Relaxed point defects in Ag2CdSiTeSe3 (Cm)

Each is one defect in a periodic cell, named by the atoms that it adds and removes. Nearby atoms may have rearranged, and its site needn't be the most stable one. Unless it was free, the lattice is the bulk crystal's, which may come from another functional.

Cd in place of one Te atom (Ag12Cd7Se18Si6Te5, charge +1, atomic moments summing to 0.5 μB), relaxed in r2SCAN+rVV10:
48
Lattice="8.3135 -4.1387 -6.0888 4.3665 -8.2774 6.0589 -4.3665 -8.2774 -6.0589" pbc="T T T"
Se 3.979 -8.58 -7.927
Cd 3.692 -12.392 -7.78
Ag 3.901 -6.591 -6.269
Ag -0.252 -10.457 -6.097
Ag 8.163 -5.976 -6.077
Ag 8.193 -18.865 -6.041
Ag 4.142 -14.619 -5.947
Ag 4.159 -10.183 -5.911
Se 5.973 -18.859 -4.647
Se 1.88 -14.684 -4.617
Se 1.888 -10.145 -4.599
Se 5.958 -5.954 -4.646
Se 6.222 -14.231 -4.522
Se 6.248 -10.583 -4.502
Se -2.385 -10.526 -4.544
Se 1.935 -6.453 -4.517
Se -2.351 -6.049 -4.541
Si 10.243 -16.654 -3.161
Cd 5.998 -16.589 -3.216
Si 1.897 -8.31 -3.18
Cd 6.052 -8.21 -3.197
Si 10.26 -8.208 -3.176
Si 5.895 -4.127 -3.245
Cd 1.845 -12.423 -3.135
Si 6.048 -12.412 -3.125
Cd 10.301 -12.405 -3.13
Cd -2.128 -8.293 -3.081
Cd 1.802 -4.117 -3.128
Se 8.384 -8.013 -1.852
Se 4.189 -12.41 -1.818
Se 0.118 -8.343 -1.756
Se 4.126 -4.115 -1.803
Te 3.738 -16.486 -1.584
Te -0.475 -12.446 -1.549
Te 7.995 -12.437 -1.52
Te 3.817 -8.333 -1.546
Te -0.502 -4.138 -1.523
Ag 8.284 -10.02 -0.221
Ag 4.218 -14.276 0.032
Ag 0.037 -10.262 0.009
Ag 0.023 -6.383 -0.047
Ag 4.106 -6.038 -0.037
Ag 4.159 -10.58 0.071
Se 6.286 -10.096 1.5
Se 2.027 -10.647 1.617
Se 2.013 -5.926 1.578
Si 6.177 -8.248 2.851
Se 4.347 -8.259 4.206

Cd in place of one Te atom (Ag12Cd7Se18Si6Te5, charge -1, atomic moments summing to 0.5 μB), loosely relaxed in r2SCAN+rVV10:
48
Lattice="8.3135 -4.1387 -6.0888 4.3665 -8.2774 6.0589 -4.3665 -8.2774 -6.0589" pbc="T T T"
Cd 5.754 -12.435 -8.96
Se 3.989 -8.727 -7.74
Cd 2.824 -12.363 -7.099
Ag 5.097 -13.85 -6.667
Ag 5.153 -11.016 -6.625
Ag 8.163 -10.543 -6.157
Ag 3.993 -6.621 -6.205
Ag 8.178 -18.821 -6.099
Ag 7.986 -14.319 -6.095
Ag 0.143 -10.89 -5.999
Ag 8.343 -5.957 -6.007
Se 5.964 -18.858 -4.641
Se 2.109 -14.714 -4.637
Se -2.188 -10.516 -4.556
Se 2.217 -10.085 -4.628
Se 1.857 -6.473 -4.613
Se 6.047 -5.96 -4.643
Se -2.407 -6.067 -4.509
Se 6.054 -14.324 -4.268
Se 6.227 -10.541 -4.287
Cd 1.96 -12.394 -3.276
Cd 1.534 -4.132 -3.325
Si 10.092 -16.659 -3.163
Cd 10.244 -12.386 -3.2
Si 1.896 -8.277 -3.194
Si 10.275 -8.197 -3.211
Si 5.831 -4.131 -3.202
Cd 5.981 -16.755 -2.982
Si 6.06 -12.424 -2.992
Cd 6.115 -8.103 -3.029
Se 3.84 -4.133 -2.016
Se 0.049 -8.318 -1.87
Se 4.182 -12.403 -1.687
Se 8.517 -7.883 -1.74
Te -0.379 -12.426 -1.645
Te 3.615 -16.747 -1.498
Te 3.784 -8.111 -1.495
Te -0.616 -4.08 -1.549
Te 8.046 -12.439 -1.432
Ag 8.291 -9.967 -0.19
Ag 4.084 -14.461 -0.068
Ag 3.943 -10.399 0.022
Ag 4.356 -5.698 0.07
Se 6.155 -10.066 1.414
Se 1.996 -5.899 1.493
Se 1.802 -10.657 1.573
Si 6.13 -8.257 2.827
Se 4.278 -8.287 4.183

Cd in place of one Ag atom (Ag11Cd7Se18Si6Te6, charge +1), loosely relaxed in r2SCAN+rVV10:
48
Lattice="8.3135 -4.1387 -6.0888 4.3665 -8.2774 6.0589 -4.3665 -8.2774 -6.0589" pbc="T T T"
Cd 5.93 -12.493 -9.193
Se 4.036 -8.294 -7.899
Te 3.61 -12.399 -7.63
Cd 8.24 -18.741 -6.132
Ag 4.034 -14.663 -6.098
Ag -0.162 -10.56 -6.081
Ag 8.278 -10.553 -6.092
Ag 4.069 -10.156 -6.055
Ag 4.037 -6.416 -6.075
Ag 8.284 -6.087 -6.072
Ag 8.301 -14.249 -6.017
Se 6.107 -14.232 -4.571
Se 1.9 -10.099 -4.566
Se 6.128 -5.975 -4.578
Se 6.101 -18.847 -4.55
Se 1.892 -14.72 -4.545
Se -2.307 -10.63 -4.545
Se 6.144 -10.586 -4.55
Se 1.894 -6.455 -4.547
Se -2.324 -6.002 -4.532
Si 10.233 -16.547 -3.178
Cd 1.893 -12.399 -3.18
Si 6.02 -12.411 -3.174
Cd 10.241 -12.424 -3.172
Si 1.792 -8.283 -3.169
Cd 6.045 -8.282 -3.155
Si 10.217 -8.321 -3.207
Si 6.042 -4.169 -3.182
Cd 1.839 -4.144 -3.161
Cd 6.06 -16.493 -3.133
Se 4.194 -4.132 -1.865
Se 4.19 -12.414 -1.82
Se -0.044 -8.296 -1.82
Se 8.403 -8.281 -1.847
Te 7.961 -12.435 -1.556
Te -0.461 -12.325 -1.59
Te 3.736 -8.268 -1.561
Te -0.482 -4.17 -1.569
Te 3.746 -16.568 -1.543
Ag 4.203 -14.31 -0.023
Ag 4.213 -10.514 -0.028
Ag 8.392 -10.167 -0.041
Ag 4.202 -6.006 -0.039
Se 2.075 -10.596 1.524
Se 6.261 -10.091 1.523
Se 2.054 -5.999 1.507
Si 6.185 -8.262 2.894
Se 4.313 -8.314 4.255

Cd in place of one Si atom (Ag12Cd7Se18Si5Te6, charge -2), relaxed in r2SCAN+rVV10:
48
Lattice="8.3135 -4.1387 -6.0888 4.3665 -8.2774 6.0589 -4.3665 -8.2774 -6.0589" pbc="T T T"
Cd 5.942 -12.431 -9.095
Se 4.046 -8.3 -7.873
Te 3.541 -12.458 -7.68
Ag 8.256 -18.845 -6.083
Ag 4.058 -14.669 -6.099
Ag -0.233 -10.677 -6.137
Ag 4.094 -10.231 -6.105
Ag 4.076 -6.334 -6.148
Ag 8.302 -5.996 -6.067
Ag 8.208 -14.396 -6.015
Ag 8.259 -10.43 -6.03
Se 1.879 -10.317 -4.768
Se 1.881 -6.248 -4.786
Se 6.127 -6.003 -4.585
Se 6.115 -18.857 -4.536
Se 1.978 -14.729 -4.479
Se 6.069 -14.278 -4.477
Se -2.31 -10.569 -4.509
Se 6.111 -10.548 -4.513
Se -2.363 -6.004 -4.506
Cd 10.318 -12.398 -3.299
Cd 1.776 -4.188 -3.27
Si 10.239 -16.579 -3.177
Cd 1.861 -12.363 -3.228
Si 6.002 -12.39 -3.169
Cd 1.757 -8.278 -3.157
Si 10.296 -8.265 -3.18
Si 5.972 -4.176 -3.211
Cd 6.023 -16.577 -3.048
Cd 6.046 -8.259 -3.041
Se 4.114 -4.217 -1.927
Se 4.169 -12.347 -1.84
Se 8.46 -8.284 -1.843
Te 8.036 -12.376 -1.669
Te -0.425 -12.459 -1.567
Te -0.473 -4.094 -1.568
Te 3.704 -16.582 -1.465
Se -0.27 -8.278 -1.541
Te 3.897 -8.256 -1.377
Ag 4.098 -14.23 -0.055
Ag 8.421 -10.178 -0.033
Ag 4.303 -5.966 0.036
Ag 4.249 -10.537 0.059
Se 2.039 -10.636 1.503
Se 2.088 -5.91 1.475
Se 6.328 -10.093 1.56
Si 6.189 -8.278 2.924
Se 4.304 -8.291 4.208

Cd in place of one Si atom (Ag12Cd7Se18Si5Te6, charge -1, atomic moments summing to 0.7 μB), relaxed in r2SCAN+rVV10:
48
Lattice="8.3135 -4.1387 -6.0888 4.3665 -8.2774 6.0589 -4.3665 -8.2774 -6.0589" pbc="T T T"
Cd 5.908 -12.426 -9.12
Se 4.057 -8.297 -7.872
Te 3.534 -12.461 -7.662
Ag -0.215 -10.689 -6.162
Ag 8.255 -18.84 -6.083
Ag 4.064 -14.675 -6.1
Ag 4.094 -10.225 -6.113
Ag 4.071 -6.339 -6.144
Ag 8.31 -6.009 -6.069
Ag 8.199 -14.386 -6.005
Ag 8.269 -10.456 -6.02
Se 1.881 -10.304 -4.775
Se 1.876 -6.251 -4.785
Se 6.125 -6.007 -4.587
Se 6.111 -18.864 -4.522
Se 1.977 -14.733 -4.479
Se 6.054 -14.268 -4.459
Se -2.295 -10.567 -4.521
Se 6.105 -10.546 -4.511
Se -2.35 -5.999 -4.523
Cd 10.297 -12.397 -3.285
Cd 1.755 -4.179 -3.279
Si 10.244 -16.583 -3.181
Cd 1.838 -12.358 -3.244
Si 6.009 -12.38 -3.162
Cd 1.741 -8.276 -3.151
Si 10.303 -8.259 -3.186
Si 5.979 -4.188 -3.207
Cd 6.084 -8.256 -3.062
Cd 6.038 -16.58 -3.046
Se 4.093 -4.243 -1.92
Se 4.144 -12.32 -1.834
Se 8.475 -8.286 -1.84
Te -0.419 -12.444 -1.56
Te 8.024 -12.374 -1.644
Te -0.468 -4.118 -1.56
Te 3.708 -16.582 -1.46
Se -0.3 -8.283 -1.545
Te 3.917 -8.262 -1.38
Ag 4.115 -14.22 -0.087
Ag 8.434 -10.172 -0.029
Ag 4.32 -5.964 0.026
Ag 4.26 -10.546 0.058
Se 2.043 -10.629 1.504
Se 2.102 -5.916 1.477
Se 6.327 -10.082 1.556
Si 6.173 -8.275 2.938
Se 4.286 -8.293 4.223

Si in place of one Se atom (Ag12Cd6Se17Si7Te6, charge -2), relaxed in r2SCAN+rVV10:
48
Lattice="8.3135 -4.1387 -6.0888 4.3665 -8.2774 6.0589 -4.3665 -8.2774 -6.0589" pbc="T T T"
Se 4.03 -8.292 -7.917
Te 3.631 -12.447 -7.661
Ag 4.185 -6.389 -6.186
Ag 4.06 -14.676 -6.053
Ag -0.233 -10.411 -6.057
Ag 3.996 -10.197 -6.106
Ag 8.277 -18.887 -5.714
Se 6.199 -14.244 -4.626
Se 6.138 -10.577 -4.615
Se 5.958 -18.896 -4.522
Se 1.901 -14.742 -4.538
Se -2.359 -10.516 -4.494
Se 1.89 -10.168 -4.496
Se 2.132 -6.488 -4.469
Se 6.148 -5.942 -4.529
Cd -2.427 -7.92 -3.417
Si 10.214 -16.635 -3.328
Cd 6.076 -16.54 -3.155
Si 6.027 -12.417 -3.245
Cd 10.314 -12.334 -3.161
Cd 6.074 -8.28 -3.189
Si 10.259 -8.221 -3.207
Si 1.827 -8.324 -3.12
Cd 1.787 -4.174 -3.06
Si 5.982 -4.143 -3.1
Cd 1.826 -12.462 -3.02
Se -0.054 -8.343 -1.865
Se 8.399 -8.256 -1.86
Se 4.245 -12.58 -1.842
Se 4.151 -4.142 -1.737
Te 3.764 -16.454 -1.573
Te 7.96 -12.395 -1.6
Te -0.533 -12.603 -1.491
Te 3.804 -8.369 -1.534
Te -0.548 -4.066 -1.539
Ag -0.032 -6.393 -0.151
Ag 0.072 -10.301 -0.131
Ag -0.014 -1.811 -0.051
Ag 4.085 -10.703 -0.019
Ag 8.268 -10.133 -0.043
Ag 4.16 -6.101 0.018
Ag 4.32 -14.234 0.337
Si 2.102 -14.125 1.209
Se 6.174 -10.14 1.548
Se 1.972 -5.922 1.487
Se 2.012 -10.475 1.594
Si 6.151 -8.293 2.914
Se 4.321 -8.155 4.254

Si in place of one Se atom (Ag12Cd6Se17Si7Te6, charge -1, atomic moments summing to 0.5 μB), loosely relaxed in r2SCAN+rVV10:
48
Lattice="8.3135 -4.1387 -6.0888 4.3665 -8.2774 6.0589 -4.3665 -8.2774 -6.0589" pbc="T T T"
Cd 5.84 -12.159 -9.201
Se 4.058 -8.189 -7.837
Te 3.533 -12.516 -7.537
Ag 4.053 -10.182 -6.16
Ag 4.082 -14.794 -6.013
Ag -0.239 -10.519 -6.034
Ag 3.908 -6.309 -5.998
Ag 8.304 -6.091 -5.956
Se 6.303 -18.893 -4.555
Se 6.176 -14.229 -4.578
Se 6.15 -10.575 -4.614
Se 1.901 -10.097 -4.564
Se 1.69 -6.455 -4.584
Se 6.067 -5.951 -4.558
Se 1.89 -14.718 -4.533
Si -2.331 -5.959 -4.548
Se -2.303 -10.509 -4.4
Cd 6.155 -16.555 -3.173
Si 10.25 -16.555 -3.203
Si 6.035 -12.386 -3.213
Si 1.738 -8.275 -3.168
Cd 6.063 -8.283 -3.184
Si 10.259 -8.255 -3.173
Cd 1.775 -4.122 -3.193
Cd 1.809 -12.385 -3.125
Cd 10.271 -12.327 -3.147
Si 6.021 -4.138 -3.141
Se 4.192 -12.378 -1.875
Se 4.128 -4.092 -1.871
Se -0.059 -8.396 -1.787
Se 8.403 -8.319 -1.846
Te 3.805 -16.584 -1.645
Te 7.953 -12.347 -1.558
Te 3.74 -8.241 -1.602
Te -0.487 -12.571 -1.51
Te -0.47 -4.107 -1.529
Ag 3.857 -14.274 -0.082
Ag 0.001 -6.418 -0.101
Ag 0.26 -14.864 -0.01
Ag 4.143 -10.506 -0.015
Ag 0.053 -10.327 -0.024
Ag 4.197 -5.977 -0.032
Ag 8.57 -10.131 0.069
Se 6.293 -10.095 1.433
Se 2.032 -5.925 1.498
Se 2.06 -10.487 1.597
Si 6.17 -8.301 2.864
Se 4.339 -8.407 4.207

Si in place of one Te atom (Ag12Cd6Se18Si7Te5, charge -2), relaxed in r2SCAN+rVV10:
48
Lattice="8.3135 -4.1387 -6.0888 4.3665 -8.2774 6.0589 -4.3665 -8.2774 -6.0589" pbc="T T T"
Si 1.856 -12.423 -9.007
Cd 5.51 -12.411 -8.912
Se 4.07 -8.127 -7.907
Si 3.472 -12.426 -7.415
Ag 3.98 -14.568 -6.483
Ag 4.022 -10.3 -6.475
Ag 8.188 -14.289 -6.132
Ag 8.216 -10.553 -6.106
Ag 8.29 -18.753 -6.037
Ag -0.119 -10.62 -5.978
Ag 4.079 -6.299 -5.982
Ag 8.313 -6.045 -5.99
Se 2.032 -14.79 -4.573
Se 6.019 -14.26 -4.609
Se 6.035 -10.586 -4.601
Se 2.023 -10.041 -4.604
Se 1.858 -6.44 -4.55
Se 6.168 -18.897 -4.48
Se -2.279 -10.582 -4.459
Se -2.309 -5.972 -4.469
Se 6.153 -5.945 -4.481
Cd 1.889 -12.399 -3.319
Cd 6.082 -16.564 -3.174
Si 10.249 -16.516 -3.222
Si 6.012 -12.426 -3.234
Cd 10.312 -12.415 -3.165
Si 1.76 -8.274 -3.155
Cd 6.108 -8.279 -3.174
Si 10.279 -8.324 -3.224
Cd 1.859 -4.158 -3.109
Se 4.183 -12.438 -1.858
Se -0.121 -8.27 -1.885
Se 8.472 -8.46 -1.846
Se 4.178 -4.13 -1.836
Te -0.395 -12.441 -1.632
Te 7.958 -12.403 -1.603
Te 3.755 -8.203 -1.581
Te -0.489 -4.097 -1.558
Te 3.755 -16.629 -1.546
Ag 4.159 -10.49 -0.105
Ag 4.135 -14.338 -0.041
Ag 4.306 -5.956 0.038
Ag 8.43 -10.251 0.139
Se 2.017 -10.551 1.469
Se 6.193 -10.125 1.524
Se 2.055 -6.008 1.458
Si 6.153 -8.291 2.92
Se 4.324 -8.282 4.295

Si in place of one Te atom (Ag12Cd6Se18Si7Te5, charge -1, atomic moments summing to 0.5 μB), loosely relaxed in r2SCAN+rVV10:
48
Lattice="8.3135 -4.1387 -6.0888 4.3665 -8.2774 6.0589 -4.3665 -8.2774 -6.0589" pbc="T T T"
Cd 5.714 -12.413 -9.264
Si 3.603 -12.419 -7.89
Se 4.072 -8.582 -7.815
Ag 8.233 -10.564 -6.151
Ag 4.05 -6.543 -6.221
Ag 8.203 -14.265 -6.137
Ag 4.033 -13.962 -6.071
Ag 4.096 -10.877 -6.091
Ag -0.086 -10.57 -6.115
Ag 8.232 -18.784 -6.03
Ag 8.28 -6.057 -6.022
Se 6.032 -18.889 -4.598
Se 1.906 -14.732 -4.571
Se -2.246 -10.625 -4.592
Se 1.969 -10.1 -4.586
Se 6.064 -5.981 -4.601
Se 6.116 -14.264 -4.481
Se 6.156 -10.559 -4.476
Se 1.964 -6.458 -4.547
Si 10.22 -16.599 -3.187
Cd 1.855 -12.405 -3.19
Si 1.786 -8.289 -3.176
Si 10.23 -8.238 -3.18
Cd 6.114 -16.643 -3.121
Si 6.057 -12.411 -3.126
Cd 10.31 -12.412 -3.095
Cd 6.101 -8.201 -3.089
Si 6.09 -4.158 -3.147
Cd 1.864 -4.141 -3.148
Se -0.11 -8.283 -1.923
Se 4.194 -12.391 -1.809
Se 4.188 -4.177 -1.848
Se 8.45 -7.983 -1.743
Te 3.762 -16.552 -1.556
Te -0.461 -12.424 -1.574
Te -0.471 -4.127 -1.586
Te 7.984 -12.418 -1.485
Te 3.725 -8.283 -1.542
Ag 8.37 -10.022 -0.147
Ag 4.278 -14.291 -0.013
Ag 4.126 -6.016 0.038
Ag 4.116 -10.522 0.067
Se 2.087 -14.207 1.449
Se 6.263 -10.097 1.506
Se 1.936 -10.575 1.576
Se 1.951 -5.979 1.573
Si 6.17 -8.272 2.897
Se 4.352 -8.283 4.282

Si in place of one Ag atom (Ag11Cd6Se18Si7Te6, charge +3), relaxed in r2SCAN+rVV10:
48
Lattice="8.3135 -4.1387 -6.0888 4.3665 -8.2774 6.0589 -4.3665 -8.2774 -6.0589" pbc="T T T"
Cd 5.927 -12.617 -9.274
Se 3.999 -8.337 -7.915
Te 3.658 -12.362 -7.694
Si 8.177 -18.667 -6.134
Ag 3.97 -14.567 -6.058
Ag -0.09 -10.778 -6.089
Ag 8.308 -10.612 -6.068
Ag 3.939 -6.479 -6.052
Ag 8.346 -14.197 -5.955
Ag 4.079 -10.157 -5.99
Se 6.267 -18.865 -4.794
Se 6.15 -6.076 -4.687
Se 6.09 -14.146 -4.589
Se 1.775 -6.49 -4.584
Se 1.832 -14.634 -4.494
Se -2.224 -10.787 -4.539
Se 6.17 -10.564 -4.515
Se 1.892 -10.132 -4.533
Si 6.182 -4.282 -3.309
Cd 1.825 -4.163 -3.254
Si 10.164 -16.482 -3.201
Cd 6.098 -16.392 -3.21
Si 10.148 -8.435 -3.177
Si 1.754 -8.289 -3.166
Cd 1.994 -12.363 -3.096
Si 6.03 -12.372 -3.12
Cd 5.998 -8.294 -3.125
Cd 10.204 -12.44 -3.032
Se 4.278 -4.067 -2.116
Se -0.105 -8.341 -1.838
Se 8.376 -8.227 -1.802
Se 4.23 -12.382 -1.712
Te -0.502 -4.273 -1.662
Te 3.87 -16.708 -1.56
Te 3.689 -8.139 -1.548
Te -0.446 -12.41 -1.429
Te 7.932 -12.428 -1.445
Ag 4.095 -14.44 -0.105
Ag 4.254 -10.363 -0.073
Ag 4.195 -5.801 -0.113
Ag 8.307 -10.098 0.011
Ag 0.041 -2.088 -0.007
Se 1.797 -14.28 1.291
Se 2.131 -10.525 1.553
Se 6.189 -9.991 1.623
Se 2.103 -6.099 1.56
Si 6.278 -8.144 2.965
Se 4.391 -8.136 4.572

Si in place of one Ag atom (Ag11Cd6Se18Si7Te6, charge +2, atomic moments summing to 0.6 μB), loosely relaxed in r2SCAN+rVV10:
48
Lattice="8.3135 -4.1387 -6.0888 4.3665 -8.2774 6.0589 -4.3665 -8.2774 -6.0589" pbc="T T T"
Cd 5.922 -12.486 -9.242
Se 4.039 -8.271 -7.869
Te 3.622 -12.343 -7.667
Si 8.203 -18.835 -6.066
Ag 4.006 -14.571 -6.078
Ag -0.107 -10.685 -6.086
Ag 8.28 -10.597 -6.09
Ag 8.329 -14.295 -5.982
Ag 4.061 -10.136 -6.005
Ag 3.968 -6.425 -5.997
Se 6.189 -18.8 -4.659
Se 6.172 -5.976 -4.662
Se 6.101 -14.177 -4.583
Se 1.769 -6.506 -4.579
Se 1.864 -14.688 -4.544
Se -2.212 -10.692 -4.481
Se 6.152 -10.558 -4.523
Se 1.893 -10.165 -4.504
Si 6.105 -4.19 -3.257
Cd 10.22 -12.429 -3.15
Si 10.191 -8.381 -3.16
Si 1.754 -8.308 -3.158
Cd 6.017 -8.247 -3.164
Cd 1.815 -4.164 -3.249
Si 10.231 -16.466 -3.145
Cd 6.094 -16.394 -3.128
Cd 1.927 -12.438 -3.078
Si 6.023 -12.382 -3.146
Se 4.218 -4.102 -2.016
Se -0.088 -8.36 -1.804
Se 8.379 -8.211 -1.825
Se 4.218 -12.428 -1.749
Te 3.771 -16.674 -1.589
Te 3.71 -8.177 -1.567
Te -0.453 -4.189 -1.577
Te 7.962 -12.45 -1.526
Te -0.446 -12.508 -1.401
Ag 4.039 -14.437 -0.06
Ag 4.251 -10.419 -0.096
Ag 8.42 -10.14 -0.099
Ag 4.19 -5.871 -0.064
Ag 0.081 -1.951 0.016
Se 1.868 -14.197 1.462
Se 2.136 -10.553 1.525
Se 6.286 -10.08 1.482
Se 2.062 -6.021 1.527
Si 6.204 -8.257 2.855
Se 4.33 -8.286 4.27

Si in place of one Cd atom (Ag12Cd5Se18Si7Te6, charge +2), loosely relaxed in r2SCAN+rVV10:
48
Lattice="8.3135 -4.1387 -6.0888 4.3665 -8.2774 6.0589 -4.3665 -8.2774 -6.0589" pbc="T T T"
Si 6.044 -12.414 -9.225
Te 3.899 -12.436 -7.787
Se 4.053 -8.33 -7.829
Ag 4.07 -14.635 -6.054
Ag -0.23 -10.455 -6.119
Ag 4.056 -10.252 -6.055
Ag 4.043 -6.352 -6.1
Ag 8.286 -5.967 -6.11
Ag 8.235 -14.289 -6.041
Ag 8.158 -10.543 -6.026
Se 6.194 -18.848 -4.598
Se 1.887 -14.704 -4.593
Se 1.848 -10.145 -4.577
Se 1.879 -6.425 -4.574
Se 6.142 -6.009 -4.562
Se 6.117 -14.229 -4.517
Se 6.072 -10.559 -4.451
Se -2.335 -10.293 -4.423
Se -2.327 -6.261 -4.42
Cd 10.28 -12.4 -3.294
Si 1.703 -8.283 -3.273
Si 6.093 -4.133 -3.272
Cd 6.099 -16.553 -3.158
Si 10.269 -16.626 -3.068
Cd 1.84 -12.447 -3.117
Si 5.997 -12.421 -3.117
Cd 5.918 -8.259 -3.05
Si 10.207 -8.205 -3.078
Cd 1.951 -4.112 -3.13
Se -0.263 -8.275 -1.871
Se 4.16 -12.4 -1.77
Se 8.345 -8.242 -1.798
Se 4.349 -4.134 -1.809
Te 3.737 -16.535 -1.629
Te 8.03 -12.41 -1.613
Te -0.479 -12.401 -1.509
Te 3.496 -8.268 -1.495
Te -0.394 -4.159 -1.527
Ag 0.016 -14.754 -0.058
Ag 4.155 -14.338 -0.021
Ag 4.193 -10.496 0.016
Ag 8.445 -10.186 -0.033
Ag 4.161 -6.029 -0.007
Se 2.028 -10.779 1.508
Se 6.294 -10.12 1.47
Se 1.992 -5.761 1.479
Si 6.164 -8.276 2.823
Se 4.294 -8.293 4.127

Si in place of one Cd atom (Ag12Cd5Se18Si7Te6, charge +1, atomic moments summing to 0.6 μB), loosely relaxed in r2SCAN+rVV10:
48
Lattice="8.3135 -4.1387 -6.0888 4.3665 -8.2774 6.0589 -4.3665 -8.2774 -6.0589" pbc="T T T"
Te 3.954 -12.426 -7.839
Se 4.066 -8.268 -7.826
Ag 4.066 -14.61 -6.102
Ag 8.186 -14.276 -6.104
Ag 8.122 -10.561 -6.096
Ag -0.288 -10.49 -6.079
Ag 4.049 -10.253 -6.096
Ag 4.049 -6.353 -6.038
Se 6.216 -18.851 -4.574
Se 1.901 -14.716 -4.578
Se 1.846 -10.137 -4.596
Se 1.855 -6.426 -4.57
Se 6.169 -5.997 -4.553
Se 6.1 -14.227 -4.515
Se 6.067 -10.566 -4.469
Se -2.336 -10.548 -4.392
Se -2.317 -6.012 -4.386
Si -2.276 -8.278 -3.382
Si 1.682 -8.286 -3.264
Cd 10.27 -12.407 -3.229
Si 6.13 -4.136 -3.237
Cd 6.115 -16.547 -3.139
Si 10.269 -16.479 -3.103
Cd 1.821 -12.435 -3.124
Si 6 -12.415 -3.111
Si 10.205 -8.354 -3.107
Cd 5.952 -8.261 -3.064
Cd 1.943 -4.122 -3.117
Se -0.299 -8.286 -1.95
Se 4.15 -12.397 -1.778
Se 8.353 -8.293 -1.79
Se 4.353 -4.138 -1.806
Te 3.76 -16.546 -1.603
Te 7.993 -12.41 -1.559
Te -0.488 -12.454 -1.508
Te 3.529 -8.266 -1.533
Te -0.405 -4.112 -1.528
Ag 0.085 -14.735 0.001
Ag 4.105 -14.325 -0.007
Ag 4.196 -10.492 0.016
Ag 8.465 -10.186 0.016
Ag 4.166 -6.029 0.005
Ag 0.034 -1.842 0.018
Se 1.998 -10.602 1.496
Se 6.288 -10.113 1.5
Se 1.964 -5.945 1.478
Si 6.165 -8.274 2.867
Se 4.315 -8.281 4.194

Ag in place of one Cd atom (Ag25Cd11Se36Si12Te12, charge -1), relaxed in r2SCAN+rVV10:
96
Lattice="-12.8199 0 -6.039 -0.2797 8.2774 -12.1377 -0.2797 -8.2774 -12.1377" pbc="T T T"
Ag -11.459 -0.011 -27.423
Si -7.242 0.003 -27.376
Se -9.107 -0.002 -26.117
Te -5.249 0.005 -25.815
Ag -9.042 -1.845 -24.289
Ag -9.039 1.847 -24.294
Se -6.987 -2.316 -22.739
Se -11.198 -1.827 -22.734
Se -11.2 1.83 -22.736
Se -6.99 2.322 -22.738
Cd -7.036 0.002 -21.354
Cd -11.265 -4.125 -21.33
Si -7.086 -4.134 -21.343
Si -11.315 0.002 -21.348
Si -2.848 0.002 -21.312
Cd -11.267 4.127 -21.331
Se -8.925 -4.149 -19.996
Se -4.733 -0.008 -20.008
Se -8.927 4.146 -19.996
Te -5.123 -4.143 -19.752
Te -9.353 0.004 -19.758
Te -0.882 0 -19.789
Te -5.124 4.152 -19.753
Ag -8.915 -2.245 -18.192
Ag -0.463 -2.227 -18.239
Ag -4.689 -1.892 -18.191
Ag -4.689 1.889 -18.21
Ag -8.917 2.248 -18.187
Ag -0.482 2.211 -18.22
Ag -8.924 6.027 -18.162
Ag -8.929 -6.004 -18.135
Se -6.821 -6.454 -16.654
Se -11.065 -2.276 -16.652
Se -2.606 -2.318 -16.68
Se -6.839 -1.832 -16.654
Se -6.837 1.834 -16.658
Se -11.065 2.273 -16.652
Se -2.616 2.319 -16.674
Se -6.827 6.458 -16.651
Se -11.056 -5.968 -16.621
Se -11.053 5.963 -16.636
Cd -6.917 -4.156 -15.258
Si -11.176 -4.14 -15.296
Si -2.724 -4.135 -15.278
Cd -11.132 -0.002 -15.253
Si -6.953 0.002 -15.273
Cd -2.674 -0.003 -15.3
Si -11.174 4.141 -15.302
Si -2.727 4.139 -15.275
Cd -6.916 4.157 -15.26
Se -0.341 -0.004 -13.96
Se -4.568 -4.149 -13.932
Se -8.787 -0.006 -13.919
Se -4.571 4.14 -13.929
Te -0.764 -4.151 -13.689
Te -9.229 -4.139 -13.672
Te -4.983 0.001 -13.689
Te -9.231 4.146 -13.674
Te -0.764 4.157 -13.688
Ag -0.294 -6.382 -12.099
Ag -4.546 -6.037 -12.106
Ag -4.548 -2.254 -12.126
Ag -8.781 -1.907 -12.111
Ag -0.326 -1.895 -12.137
Ag -8.775 1.905 -12.123
Ag -0.322 1.893 -12.146
Ag -4.551 2.247 -12.117
Ag -4.543 6.038 -12.116
Ag -0.3 6.385 -12.094
Se -2.476 -6.455 -10.593
Se -6.698 -2.302 -10.588
Se -10.925 -1.824 -10.57
Se -2.472 -1.833 -10.597
Se -10.923 1.829 -10.575
Se -2.47 1.834 -10.598
Se -6.698 2.308 -10.587
Se -2.477 6.459 -10.593
Cd -2.512 -4.157 -9.199
Si -6.808 -4.136 -9.204
Si -11.032 0.004 -9.178
Cd -6.771 0.002 -9.184
Si -2.582 0.002 -9.215
Cd -2.514 4.16 -9.203
Se -0.185 -4.134 -7.875
Se -4.422 -0.007 -7.867
Se -0.185 4.118 -7.884
Te -9.077 0.015 -7.58
Te -0.633 0.001 -7.615
Ag -0.176 -2.255 -6.068
Ag -0.179 2.249 -6.062
Ag -4.408 -1.885 -6.035
Ag -4.404 1.883 -6.05
Se -2.323 -2.31 -4.527
Se -2.324 2.311 -4.528
Cd -2.374 0.001 -3.123
Se -0.046 -0.001 -1.784
